Relaxed structures: Fm-3m LiI(100) on I-42m Cu2CdGeSe4(001)

2 cells of LiI(100) on 1 of Cu2CdGeSe4(001), with [010] along [100]; the film is strained by −3.6% and −3.6% in the plane and +2.8% along its normal. The learned potential PET-MAD placed the film on the substrate, for up to three pairs of terminations. DFT then relaxed up to 6 Å on each side of the interface, with the rest of the substrate held and the rest of the film rigid, and the same atoms of each slab alone.

The interface (4 Cd, 8 Cu, 4 Ge, 14 I, 14 Li and 16 Se atoms), relaxed in r2SCAN+rVV10:
60
Lattice="5.754 0 0 0 5.754 0 0 0 53.76" pbc="T T F"
Cu 2.879 0.012 6.566
Se 4.601 1.435 6.622
Se 1.166 4.33 6.62
Cd 2.874 2.876 8.074
Ge 5.753 5.752 8.148
Se 1.338 1.329 9.636
Se 4.413 4.424 9.636
Cu 2.877 0 10.885
Cu 0 2.877 10.885
Se 4.204 1.55 12.149
Se 1.55 4.204 12.149
Cd 0 0 13.644
Ge 2.877 2.877 13.644
Se 1.55 1.55 15.14
Se 4.204 4.204 15.14
Cu 2.877 0 16.404
Cu 0 2.877 16.404
Se 4.427 1.327 17.667
Se 1.327 4.427 17.667
Ge 0 0 19.163
Cd 2.877 2.877 19.163
Se 1.327 1.327 20.659
Se 4.427 4.427 20.659
Cu 2.878 0.002 21.92
Cu 0.001 2.878 21.907
Se 4.203 1.565 23.164
Se 1.555 4.191 23.163
Cd 0 0 24.63
Ge 2.88 2.879 24.673
Se 1.649 1.433 26.127
Se 4.101 4.332 26.13
Cu 0.003 2.887 26.859
I 4.392 1.422 28.926
Li 1.575 1.451 28.899
I 1.37 4.334 28.927
Li 4.193 4.304 28.919
Li 4.353 1.441 31.93
Li 1.41 4.305 31.933
I 1.466 1.431 31.961
I 4.297 4.314 31.962
Li 1.444 1.434 35.005
I 4.321 1.434 35.005
I 1.444 4.311 35.005
Li 4.321 4.311 35.005
I 1.444 1.434 38.074
Li 4.321 1.434 38.074
Li 1.444 4.311 38.074
I 4.321 4.311 38.074
Li 1.444 1.434 41.143
I 4.321 1.434 41.143
I 1.444 4.311 41.143
Li 4.321 4.311 41.143
I 1.448 1.435 44.134
I 4.325 4.312 44.134
Li 4.323 1.437 44.352
Li 1.446 4.314 44.352
Li 1.444 1.436 46.95
Li 4.321 4.313 46.95
I 4.323 1.434 47.281
I 1.446 4.311 47.281

The strained slab of Fm-3m LiI(100) alone (14 I and 14 Li atoms), relaxed in r2SCAN+rVV10:
28
Lattice="5.754 0 0 0 5.754 0 0 0 32" pbc="T T F"
I 4.323 1.428 6.791
I 1.446 4.305 6.791
Li 1.443 1.43 7.123
Li 4.32 4.307 7.123
Li 4.324 1.44 9.726
Li 1.447 4.317 9.726
I 1.448 1.438 9.94
I 4.325 4.315 9.94
Li 1.443 1.432 12.934
I 4.32 1.432 12.934
I 1.443 4.309 12.934
Li 4.32 4.309 12.934
I 1.443 1.432 16.003
Li 4.32 1.432 16.003
Li 1.443 4.309 16.003
I 4.32 4.309 16.003
Li 1.443 1.432 19.072
I 4.32 1.432 19.072
I 1.443 4.309 19.072
Li 4.32 4.309 19.072
I 1.447 1.433 22.063
I 4.324 4.31 22.063
Li 4.323 1.435 22.281
Li 1.446 4.312 22.281
Li 1.443 1.434 24.878
Li 4.32 4.311 24.878
I 4.323 1.432 25.209
I 1.446 4.309 25.209
